Relaxed surfaces of EuCa2B2O6 (C2/c)

Miller indices refer to the conventional cell with roughly a = 9.4 Å, b = 8.8 Å, c = 6.6 Å, beta = 99.0°. A slab's termination, or an adsorbate's site, needn't be the most stable one. Unless it was free, the lattice is the bulk crystal's, which may come from another functional.

A (20-1) slab (12 B, 12 Ca, 6 Eu and 36 O atoms, net moment 42 μB), relaxed in r2SCAN:
66
Lattice="8.6845 0 0 -4.1121 7.6493 0 0 0 26.5018" pbc="T T F"
O 0.826 3.591 7.739
B -0.005 2.501 7.881
O 0.523 1.214 7.988
O -1.364 2.698 8.044
Eu 2.789 2.265 8.18
Ca 7.117 0.319 8.358
Ca -0.814 5.014 8.462
O 4.998 1.139 8.56
O -1.069 7.426 8.663
B 0.299 7.548 8.687
O 1.091 6.425 8.761
O 3.906 4.065 9.471
B 4.57 5.247 9.698
O -2.736 5.272 9.848
O 3.852 6.42 9.862
Ca 1.292 0.044 10.107
Eu 5.949 2.746 10.155
Ca 1.874 4.944 10.33
O 1.632 2.488 10.585
B 0.245 2.614 10.647
O -0.32 3.88 10.599
O -0.55 1.49 10.708
O 4.97 1.031 11.663
B 0.113 7.538 11.825
O -1.27 7.623 11.928
O 0.73 6.304 11.97
Ca -1.446 5.214 12.145
Eu 3.043 7.522 12.243
Ca 3.179 2.414 12.395
O 3.108 4.864 12.502
O 5.231 3.76 12.555
B 4.489 4.931 12.614
O 5.126 6.143 12.715
O -0.554 1.506 13.787
B 0.084 2.718 13.888
O -0.659 3.89 13.947
O 1.464 2.785 14
Ca 1.393 5.235 14.107
Eu 1.529 0.128 14.259
Ca 6.018 2.435 14.357
O 3.843 1.346 14.532
O 5.843 0.026 14.573
B 4.46 0.111 14.677
O -0.398 6.618 14.839
O 5.123 6.159 15.794
O 4.892 3.77 15.903
B 4.327 5.035 15.854
O 2.94 5.162 15.917
Ca 2.698 2.705 16.172
Eu -1.376 4.904 16.347
Ca 3.28 7.605 16.394
O 0.721 1.229 16.639
O 7.308 2.377 16.654
B 0.003 2.402 16.803
O 0.666 3.584 17.031
O 3.481 1.224 17.741
B 4.273 0.102 17.815
O 5.642 0.223 17.839
O -0.426 6.51 17.942
Ca 5.386 2.635 18.04
Ca -2.545 7.33 18.144
Eu 1.783 5.384 18.321
O 5.936 4.951 18.458
O 4.05 6.435 18.514
B 4.578 5.148 18.621
O 3.747 4.058 18.763

A (20-1) slab (12 B, 12 Ca, 6 Eu and 36 O atoms, net moment 42 μB), relaxed in r2SCAN:
66
Lattice="8.6845 0 0 -4.1121 7.6493 0 0 0 26.5018" pbc="T T F"
O 0.844 3.614 7.841
B 0.009 2.52 7.933
O 0.538 1.232 8.016
Eu 2.811 2.271 8.15
O -1.353 2.71 8.062
Ca 7.122 0.32 8.326
Ca -0.827 5.04 8.458
O 5.012 1.153 8.585
O -1.064 7.453 8.679
B 0.305 7.563 8.699
O 1.089 6.438 8.753
O 3.911 4.062 9.474
B 4.568 5.252 9.693
O -2.738 5.281 9.846
O 3.845 6.423 9.849
Ca 1.287 0.06 10.112
Eu 5.958 2.757 10.165
Ca 1.862 4.93 10.297
O 1.623 2.493 10.618
O -0.334 3.882 10.625
O -0.559 1.495 10.73
B 0.238 2.619 10.676
O 4.977 1.044 11.682
B 0.117 7.548 11.829
O -1.265 7.635 11.936
O 0.734 6.312 11.956
Ca -1.441 5.228 12.158
Eu 3.039 7.511 12.237
Ca 3.176 2.424 12.4
O 3.11 4.872 12.496
O 5.234 3.771 12.553
B 4.49 4.941 12.609
O 5.125 6.156 12.708
O -0.553 1.493 13.794
B 0.082 2.708 13.893
O -0.662 3.878 13.949
O 1.463 2.778 14.005
Ca 1.397 5.225 14.102
Eu 1.534 0.138 14.264
Ca 6.013 2.421 14.344
O 3.838 1.337 14.545
O 5.837 0.015 14.566
B 4.455 0.101 14.673
O -0.405 6.605 14.82
B 4.335 5.03 15.825
O 5.131 6.155 15.772
O 4.906 3.767 15.877
O 2.949 5.156 15.884
Ca 2.711 2.72 16.204
Eu -1.385 4.892 16.337
Ca 3.285 7.59 16.39
O 0.727 1.226 16.652
O 7.31 2.368 16.656
B 0.005 2.397 16.809
O 0.662 3.587 17.027
O 3.483 1.212 17.749
B 4.267 0.086 17.802
O 5.637 0.196 17.823
O -0.439 6.496 17.916
Ca 5.4 2.609 18.043
Ca -2.549 7.329 18.176
O 5.925 4.939 18.439
Eu 1.762 5.379 18.352
O 4.034 6.417 18.486
B 4.563 5.129 18.569
O 3.728 4.035 18.66

A (10-1) slab (16 B, 16 Ca, 8 Eu and 48 O atoms, net moment 56 μB), relaxed in r2SCAN:
88
Lattice="8.9117 0 0 0 10.7935 0 0 0 26.6065" pbc="T T F"
Eu 0.931 2.29 7.685
O 3.042 3.311 8.554
O 7.865 1.818 8.837
O 1.173 8.926 8.838
O 5.961 0.39 8.927
O 0.922 4.384 8.866
O 7.306 5.738 8.943
Ca 5.043 4.787 9.001
Ca 8.157 10.162 8.986
B 6.525 1.619 9.104
B 2.29 4.369 9.054
B 2.001 9.973 9.103
O 1.383 0.47 9.275
B 6.71 6.914 9.321
O 3.343 9.938 9.258
Ca 0.713 6.777 9.407
O 5.338 6.993 9.413
Ca 3.818 1.343 9.498
O 5.791 2.675 9.653
O 2.901 5.43 9.661
O 7.488 8.018 9.689
Eu 5.237 9.184 10.349
Eu 7.975 3.842 10.394
O 7.615 10.4 11.282
O 5.816 4.885 11.439
Ca 0.75 0.898 11.625
O 3.011 1.943 11.612
Ca 3.782 6.266 11.624
O 1.479 7.312 11.592
B 6.825 0.616 11.803
O 1.025 3.265 11.815
O 5.461 0.486 11.907
B 6.573 5.948 11.919
O 7.95 5.885 11.875
B 2.386 3.131 11.976
B 2.106 8.494 11.953
O 3.486 8.572 11.96
Ca 8.167 8.262 12.145
O 7.441 1.811 12.178
Ca 5.192 2.833 12.254
O 5.95 7.092 12.365
O 1.355 9.567 12.404
O 3.133 4.132 12.574
Eu 0.918 5.338 13.291
Eu 3.538 10.679 13.315
O 1.323 1.09 14.032
O 3.101 6.449 14.203
O 7.418 8.924 14.242
Ca 8.176 2.39 14.352
O 5.927 3.412 14.429
Ca 5.201 7.755 14.462
B 2.07 2.091 14.63
O 0.97 7.444 14.647
O 7.906 4.736 14.7
B 2.349 7.522 14.653
O 5.417 10.131 14.732
B 6.795 10.068 14.688
O 3.431 1.958 14.792
B 6.542 4.607 14.803
O 1.445 3.28 14.994
Ca 3.706 4.325 14.982
O 2.977 8.704 15.014
Ca 0.674 9.75 14.983
O 7.551 0.338 15.168
O 5.752 5.616 15.325
Eu 5.392 1.381 16.213
Eu 8.131 6.832 16.258
O 5.879 7.998 16.917
O 1.554 10.586 16.946
O 7.576 2.548 16.953
Ca 0.638 3.879 17.108
O 8.03 9.023 17.193
Ca 3.743 9.239 17.2
O 3.073 4.753 17.331
O 1.113 6.078 17.349
B 6.658 9.103 17.285
B 6.843 3.603 17.502
B 2.455 6.043 17.504
Ca 8.325 0.436 17.605
B 2.166 0.854 17.553
Ca 5.211 5.854 17.62
O 3.534 0.838 17.74
O 7.407 4.833 17.68
O 6.061 10.279 17.664
O 5.502 3.405 17.77
O 3.283 7.09 17.768
O 1.414 1.912 18.053
Eu 3.525 2.932 18.921

A (11-1) slab (12 B, 12 Ca, 6 Eu and 36 O atoms, net moment 42 μB), relaxed in r2SCAN:
66
Lattice="6.5324 0 0 -0.1219 8.6836 0 0 0 29.1886" pbc="T T F"
O 1.542 0.726 7.915
O 4.583 3.486 7.991
Eu 5.799 1.358 8.178
Ca 2.52 2.739 8.345
B 5.602 4.233 8.525
B 2.464 0 8.628
O 0.298 3.534 8.786
O 5.556 5.545 8.888
O 2.337 7.345 8.863
O 3.542 0.742 9.2
Ca 1.184 5.663 9.731
Ca 4.431 7.214 9.946
O 6.052 0.497 10.388
O 2.478 3.481 10.463
B 3.466 4.254 11.046
O 3.277 5.618 11.156
O 0.157 7.077 11.225
B 0.283 8.451 11.155
Eu 0.283 2.703 11.446
Ca 3.496 1.459 11.548
O 4.569 3.633 11.583
O 1.368 0.413 11.92
O 4.004 8.019 12.498
O 0.886 4.772 12.785
Eu 5.167 5.706 12.94
Ca 1.958 6.908 12.851
O 5.173 1.341 13.294
B 4.951 8.637 13.297
O 2.056 2.764 13.377
B 1.918 4.145 13.44
O 5.845 7.893 14.034
O 2.873 4.89 14.114
Ca 0.855 1.057 14.431
Ca 4.073 2.847 14.758
O 1.932 7.699 15.075
O 5.494 4.695 15.155
B 2.888 8.443 15.748
O 2.872 1.14 15.812
O 6.287 2.564 15.894
B 6.387 3.952 15.892
Eu 6.171 6.883 16.248
Ca 2.847 5.68 16.338
O 3.92 7.817 16.403
O 0.802 4.57 16.69
O 3.56 3.492 17.269
O 0.358 0.272 17.605
Ca 1.432 2.446 17.64
Eu 4.644 1.201 17.743
B 4.523 4.137 18.033
O 4.649 5.511 17.963
O 1.529 6.971 18.033
B 1.34 8.334 18.142
O 2.45 0.423 18.725
O 5.409 3.408 18.801
Ca 0.374 5.374 19.243
Ca 3.622 6.925 19.457
O 1.386 3.163 19.988
O 2.469 5.244 20.326
O 5.782 7.044 20.3
O 4.63 0.371 20.403
B 2.464 3.905 20.561
B 5.736 8.355 20.664
Ca 2.408 1.166 20.843
Eu 5.661 2.547 21.011
O 0.344 0.419 21.198
O 3.385 3.179 21.274
